Relaxed structures from a DFT study of H2 adsorbed on bare α-Al2O3(0001)

They can include metastable forms and reference structures, such as a clean host or a free molecule. Learned potentials proposed many of the starting structures, and made any amorphous part.

A slab (Al56H2O84), relaxed in r2SCAN+rVV10 with the first 35 atoms held:
142
Lattice="12.5758 0 0 -6.2879 10.891 0 0 0 24" pbc="T T F"
Al 0.001 0 5
Al 8.085 1.556 5
Al 3.594 3.112 5
Al -0.897 4.668 5
Al 7.187 6.224 5
Al 2.696 7.78 5
Al -1.796 9.335 5
O 11.002 0.59 5.137
O 1.299 1.069 5.137
O 3.871 1.453 5.137
O 6.511 2.146 5.137
O 9.383 2.625 5.137
O -0.621 3.009 5.137
O 2.019 3.702 5.137
O 4.892 4.181 5.137
O 7.464 4.565 5.137
O -2.472 5.258 5.137
O 0.401 5.737 5.137
O 2.972 6.121 5.137
O 5.612 6.814 5.137
O -4.091 7.293 5.137
O -1.519 7.677 5.137
O 1.121 8.369 5.137
O 3.994 8.848 5.137
O 6.565 9.233 5.137
O -3.37 9.925 5.137
O -0.498 10.404 5.137
O 2.074 10.789 5.137
Al 5.391 1.038 6.002
Al 0.899 2.594 6.002
Al 8.984 4.149 6.002
Al 4.492 5.705 6.002
Al 0.001 7.261 6.002
Al -4.49 8.817 6.002
Al 3.594 10.373 6.002
Al 2.696 0.52 6.284
Al 10.781 2.075 6.284
Al 6.289 3.631 6.284
Al 1.797 5.186 6.284
Al -2.694 6.742 6.284
Al 5.391 8.298 6.284
Al 0.899 9.854 6.284
O 4.277 0.062 7.282
O 6.792 0.561 7.282
O 9.594 0.934 7.282
O -0.215 1.618 7.28
O 2.301 2.116 7.28
O 5.102 2.49 7.282
O 7.869 3.174 7.282
O 10.383 3.673 7.28
O 0.611 4.046 7.28
O 3.381 4.732 7.28
O 5.894 5.229 7.282
O 8.695 5.602 7.282
O -1.113 6.285 7.282
O 1.403 6.785 7.282
O 4.205 7.158 7.282
O 6.972 7.841 7.282
O -3.088 8.34 7.282
O -0.287 8.713 7.282
O 2.48 9.397 7.282
O 4.996 9.896 7.282
O -4.778 10.266 7.279
Al 0.004 0.002 8.175
Al 8.085 1.556 8.177
Al 3.591 3.114 8.175
Al -0.898 4.665 8.175
Al 7.187 6.224 8.177
Al 2.696 7.78 8.177
Al -1.796 9.335 8.177
Al 5.389 1.039 8.582
Al 0.899 2.593 8.594
Al 8.983 4.149 8.582
Al 4.493 5.705 8.582
Al 0.001 7.26 8.581
Al -4.49 8.817 8.582
Al 3.596 10.374 8.582
O 8.375 0.104 9.479
O 11.175 0.477 9.479
O 1.114 0.967 9.468
O 3.882 1.66 9.479
O 6.683 2.032 9.479
O 9.199 2.534 9.481
O -0.616 3.22 9.47
O 2.2 3.593 9.469
O 4.708 4.09 9.48
O 7.476 4.771 9.479
O -2.301 5.144 9.48
O 0.217 5.644 9.479
O 2.985 6.327 9.48
O 5.785 6.7 9.479
O 8.301 7.2 9.479
O -1.506 7.883 9.48
O 1.293 8.255 9.48
O 3.809 8.757 9.479
O 6.579 9.437 9.48
O -3.199 9.811 9.481
O -0.683 10.312 9.479
Al 2.69 0.525 10.475
Al 10.788 2.077 10.475
Al 6.287 3.631 10.476
Al 1.796 5.179 10.474
Al -2.693 6.741 10.476
Al 5.392 8.3 10.477
Al 0.899 9.855 10.476
Al 0.004 0.007 10.755
Al 8.088 1.557 10.759
Al 3.586 3.11 10.755
Al -0.893 4.662 10.755
Al 7.187 6.223 10.759
Al 2.695 7.778 10.759
Al -1.798 9.338 10.759
O 6.966 0.449 11.622
O 9.609 1.142 11.623
O -0.391 1.53 11.619
O 2.463 2.006 11.617
O 5.109 2.697 11.622
O 7.685 3.08 11.623
O -2.013 3.559 11.628
O 0.625 4.244 11.619
O 3.191 4.633 11.628
O 6.067 5.115 11.623
O 8.707 5.808 11.623
O -1.296 6.188 11.622
O 1.576 6.668 11.623
O 4.216 7.364 11.623
O 6.787 7.747 11.623
O -2.915 8.226 11.623
O -0.277 8.921 11.622
O 2.296 9.303 11.622
O 5.172 9.786 11.622
O -4.768 10.479 11.628
O -2.199 10.862 11.623
Al 5.39 1.038 11.747
Al 8.985 4.149 11.746
Al 4.491 5.704 11.745
Al 0 7.261 11.742
Al -4.491 8.818 11.745
Al 3.595 10.373 11.746
Al 0.899 2.594 11.883
H 0.871 3.082 13.923
H 0.874 2.329 13.98
